Relaxed surfaces of Ga2GeO5 (P-1)

Miller indices refer to the conventional cell with roughly a = 7.5 Å, b = 8.2 Å, c = 5.8 Å, alpha = 90.0°, beta = 101.1°, gamma = 106.0°. A slab's termination, or an adsorbate's site, needn't be the most stable one. Unless it was free, the lattice is the bulk crystal's, which may come from another functional.

A (100) slab (16 Ga, 8 Ge and 40 O atoms), relaxed in r2SCAN:
64
Lattice="5.854 0 0 0.0011 8.2241 0 0 0 26.5625" pbc="T T F"
O 3.665 7.09 6.961
O 0.74 7.293 6.958
O 0.749 2.681 7.113
O 3.655 3.474 7.115
Ga 0.752 0.836 7.349
Ga 3.654 5.322 7.351
O 2.338 1.065 8.296
O 5.011 1.07 8.282
Ga 5.129 3.079 8.326
O 2.069 5.092 8.298
O 5.249 5.084 8.277
Ge 0.725 6.199 8.314
Ge 3.681 8.179 8.322
Ga 2.203 3.08 8.36
O 0.72 2.935 9.698
O 3.686 3.242 9.705
O 0.714 7.134 9.813
O 3.694 7.222 9.81
Ga 2.2 7.176 11.034
O 2.142 0.983 11.211
Ge 0.702 1.97 11.171
Ge 3.721 4.175 11.202
Ga 5.127 7.192 11.235
O 5.149 0.916 11.272
O 2.27 5.158 11.272
O 5.116 5.245 11.327
O 0.841 6.977 12.445
O 3.53 7.435 12.439
Ga 3.594 1.15 12.495
O 3.811 3.028 12.547
O 0.678 3.092 12.547
Ga 0.814 5.013 12.556
O 2.286 1.008 14.015
O 5.007 1.072 14.016
Ga 2.152 7.311 14.006
Ga 5.224 2.95 14.068
O 5.29 4.889 14.124
O 2.124 5.347 14.118
O 3.704 7.08 15.236
O 3.67 3.184 15.291
Ga 3.693 5.133 15.328
O 0.695 7.167 15.29
Ge 2.263 2.13 15.391
O 0.822 3.117 15.352
Ge 5.099 8.149 15.36
Ga 0.766 5.149 15.529
O 2.252 5.191 16.75
O 5.126 5.102 16.753
O 5.132 0.858 16.857
O 2.245 1.165 16.865
Ga 0.762 1.02 18.202
Ga 3.69 1.021 18.237
Ge 5.138 4.145 18.241
Ge 2.24 6.125 18.248
O 0.626 3.035 18.266
O 3.807 3.03 18.28
O 0.897 7.232 18.265
O 3.57 7.24 18.286
Ga 2.212 3.264 19.213
Ga 5.166 7.002 19.212
O 5.164 0.626 19.448
O 2.215 1.419 19.45
O 2.226 5.032 19.605
O 5.155 5.234 19.602

A (010) slab (16 Ga, 8 Ge and 40 O atoms), relaxed in r2SCAN:
64
Lattice="5.854 0 0 -1.4447 7.3087 0 0 0 29.0553" pbc="T T F"
O 2.539 4.046 6.942
O -0.403 4.154 6.956
Ga 1.134 4.992 7.576
O 1.89 6.772 7.656
Ge 3.999 3.719 7.786
O -0.768 6.808 8.047
O 3.785 1.921 8.14
Ga 4.935 0.424 8.26
Ga 2.14 0.756 8.372
O 0.742 1.975 8.671
O 3.915 4.535 9.404
O 0.77 4.687 9.444
Ga -0.681 6 9.865
Ge 0.739 3.026 10.08
O 3.573 7.233 10.092
O 2.192 0.002 10.193
O 2.183 2.701 11.008
O 5.186 2.749 11.101
Ge 2.195 6.996 11.137
Ga 3.63 3.974 11.211
O -0.871 5.437 11.691
O 2.264 5.363 11.791
O 3.694 0.808 12.498
O 0.7 0.758 12.71
Ga 2.205 1.942 12.932
Ga 5.134 2.138 12.958
O 3.545 3.374 13.066
Ge -0.776 6.361 13.191
O 0.855 3.263 13.5
Ga 2.152 4.834 13.633
O 0.682 6.046 14.104
O 3.69 5.967 14.186
O 5.125 1.73 14.869
O 2.28 1.651 14.951
Ga 0.81 2.863 15.422
O 2.106 4.434 15.555
Ge 3.737 1.336 15.864
O -0.584 4.323 15.989
Ga 3.681 5.559 16.097
Ga 0.756 5.755 16.123
O 2.262 6.939 16.345
O -0.733 6.889 16.557
O 0.697 2.334 17.264
O 3.832 2.26 17.364
Ga -0.669 3.723 17.844
Ge 0.766 0.701 17.918
O 3.629 4.948 17.955
O 0.778 4.996 18.047
O 2.214 0.386 18.862
O 5.243 0.464 18.963
Ge 2.222 4.671 18.975
Ga 3.642 1.697 19.191
O 2.191 3.009 19.611
O 4.9 3.161 19.651
O 2.219 5.722 20.384
Ga 0.821 6.941 20.684
Ga 3.881 7.273 20.796
O -0.824 5.776 20.915
O 3.729 0.889 21.008
Ge 4.816 3.978 21.27
O 1.071 0.925 21.4
Ga 1.827 2.704 21.479
O 3.364 3.543 22.099
O 0.422 3.651 22.113

A (101) slab (24 Ga, 12 Ge and 60 O atoms), relaxed in r2SCAN:
96
Lattice="8.2241 0 0 2.0491 10.1237 0 0 0 26.0626" pbc="T T F"
O 6.78 1.92 7.36
O 6.896 6.258 7.577
O 3.189 2.325 7.778
O 0.839 4.057 7.819
O 9.26 8.667 7.921
Ge 7.141 0.352 8.01
Ga 5.006 2.274 7.993
O 3.326 6.62 7.965
Ga 3.065 8.476 8.012
O 5.07 8.463 8.014
O 0.799 0.261 8.052
O 5.148 0.286 8.117
O 5.453 4.137 8.138
Ga 7.357 4.582 8.1
Ga 5.217 6.506 8.099
Ge 2.076 3.253 8.725
Ge 6.136 9.385 9.046
O 3.075 4.352 9.754
O 7.228 0.373 9.946
Ga 2.948 6.25 9.907
Ga 9.094 8.278 9.865
O 2.791 8.438 9.913
Ga 1.124 0.31 10.007
O 1.204 2.267 9.975
O 5.189 2.334 9.997
O 7.137 4.455 10.03
O 4.922 6.204 10.046
O 9.235 6.374 9.998
O 3.03 0.156 10.129
Ga 5.088 4.235 10.068
O 7.232 8.453 10.084
Ge 6.195 1.364 11.031
Ge 8.126 5.442 11.05
Ga 1.102 2.552 11.851
O 3.16 6.547 11.896
O 9.168 8.369 11.922
O 5.138 0.326 11.98
O 1.238 0.568 11.974
O 7.249 2.342 11.99
O 4.982 4.475 12.008
Ga 5.108 6.466 12.005
O 7.082 6.5 11.978
Ga 3.206 0.422 12.087
O 0.966 4.464 12.062
Ga 7.286 8.45 12.144
O 3.092 2.377 12.166
O 5.358 8.468 12.257
Ge 2.122 7.504 12.931
Ge 4.049 3.475 13.132
O 0.813 2.512 13.805
Ga 7.109 2.529 13.918
O 3.079 8.602 13.897
Ga 0.916 0.434 13.975
O 5.205 6.516 14.001
O 2.884 0.288 14.089
O 7.209 0.529 14.082
O 5.227 2.611 14.141
Ga 1.063 4.514 14.057
O 7.313 4.479 14.085
O 9.413 6.504 14.054
O 7.147 8.638 14.073
O 3.011 4.433 14.167
Ga 5.069 8.427 14.212
Ge 6.269 5.537 15.013
Ge 8.2 9.616 15.032
O 1.092 0.699 15.934
O 7.164 2.526 15.978
O 1.249 4.775 16.017
O 7.258 6.524 16.032
Ga 9.307 6.745 15.995
Ga 2.998 0.545 16.056
O 5.118 0.483 16.116
O 3.38 2.542 16.15
O 5.161 4.605 16.064
O 9.207 8.646 16.065
O 4.967 8.713 16.087
Ga 5.302 2.701 16.198
Ga 3.223 4.73 16.156
O 3.096 6.627 16.309
Ge 8.259 1.594 17.017
Ge 4.095 7.726 17.338
O 7.198 0.57 17.945
O 8.943 6.843 17.925
O 3.323 0.595 18.01
O 1.101 2.516 18.049
Ga 0.954 4.473 17.964
Ga 7.039 6.397 17.963
Ge 5.205 0.504 18.052
O 5.135 2.312 18.141
Ga 3.106 2.503 18.051
O 2.845 4.359 18.098
Ga 9.389 8.705 18.07
O 5.332 6.923 18.244
O 2.983 8.655 18.285
O 7.499 4.721 18.485
O 7.616 9.059 18.702

A (011) slab (24 Ga, 12 Ge and 60 O atoms), relaxed in r2SCAN:
96
Lattice="7.4501 0 0 -1.1276 10.0323 0 0 0 28.7029" pbc="T T F"
O 6.18 3.959 7.113
O 1.483 4.239 7.568
Ga 4.876 2.842 7.914
O 3.476 1.72 7.962
O 2.558 6.928 8.048
Ga 5.743 5.42 8.212
Ga 0.185 3.257 8.37
O 4.102 4.55 8.418
Ge 2.474 5.246 8.552
O 5.589 7.144 8.564
O 6.266 2.026 8.808
Ga 2.162 8.135 9.317
O 6.349 9.663 9.395
O 6.905 4.669 9.528
Ge 2.845 1.505 9.572
O 1.195 2.107 9.641
Ge 6.347 8.033 9.864
O 0.555 7.373 9.97
O 1.969 9.834 10.02
Ga 7.018 1.14 10.34
O 2.126 5.04 10.278
O 3.736 2.475 10.78
O 3.024 7.616 10.926
Ge 6.408 4.4 11.182
O 4.794 5.128 11.245
O 5.449 0.245 11.469
O 6.412 2.693 11.533
Ga 1.401 6.49 11.453
O 5.759 7.824 11.524
Ga 3.145 4.07 11.636
Ga 2.68 9.207 11.997
O 0.561 0.544 12.06
O 0.023 5.368 12.195
Ga 4.32 6.715 12.225
Ga 4.905 1.815 12.446
O 1.683 3.178 12.62
O 1.176 8.099 12.631
O 2.608 5.619 12.715
Ga 5.524 9.425 12.759
O 3.235 0.774 12.86
Ge 1.623 1.489 13.102
O 4.348 3.418 13.284
O 3.94 8.316 13.306
Ga 1.116 4.698 13.713
O 5.839 0.941 13.928
O 5.124 6.083 13.913
Ge 0.591 7.965 14.276
O 6.375 8.565 14.26
O 6.917 3.811 14.443
Ge 5.25 4.411 14.427
O 1.13 1.403 14.775
O 0.718 6.293 14.79
Ga 4.726 7.678 14.99
O 1.901 4.06 15.397
O 1.494 8.958 15.419
Ge 5.346 0.855 15.601
O 3.734 1.57 15.843
Ga 0.317 2.951 15.944
O 3.233 6.757 15.988
O 4.665 4.277 16.072
O 4.158 9.198 16.083
Ga 2.064 0.528 16.257
Ga 1.521 5.661 16.478
O 5.818 7.008 16.508
O 6.408 1.8 16.643
Ga 3.161 3.169 16.706
Ga 2.696 8.306 17.067
O 1.52 2.099 17.234
O 0.082 4.553 17.179
Ga 4.44 5.886 17.25
O -0.571 9.683 17.17
O 1.047 7.248 17.457
Ge -0.567 7.976 17.521
O 2.817 4.76 17.777
O 2.106 9.901 17.923
Ga -0.049 1.204 18.363
O 3.715 7.337 18.425
O 3.872 2.542 18.683
O 5.286 5.003 18.733
Ge 6.944 4.344 18.839
O 5.774 0.237 19.062
Ge 4.123 0.839 19.131
O 6.387 7.707 19.175
O 6.942 2.713 19.308
Ga 3.679 4.242 19.386
O 0.703 0.318 19.895
O 0.252 5.232 20.139
Ge 3.367 7.131 20.151
O 1.739 7.826 20.285
Ga 5.656 9.12 20.333
Ga 0.098 6.956 20.491
O 3.493 0.624 20.741
O 3.283 5.448 20.655
Ga 0.965 9.534 20.789
O 4.358 8.137 21.135
O -0.339 8.417 21.59
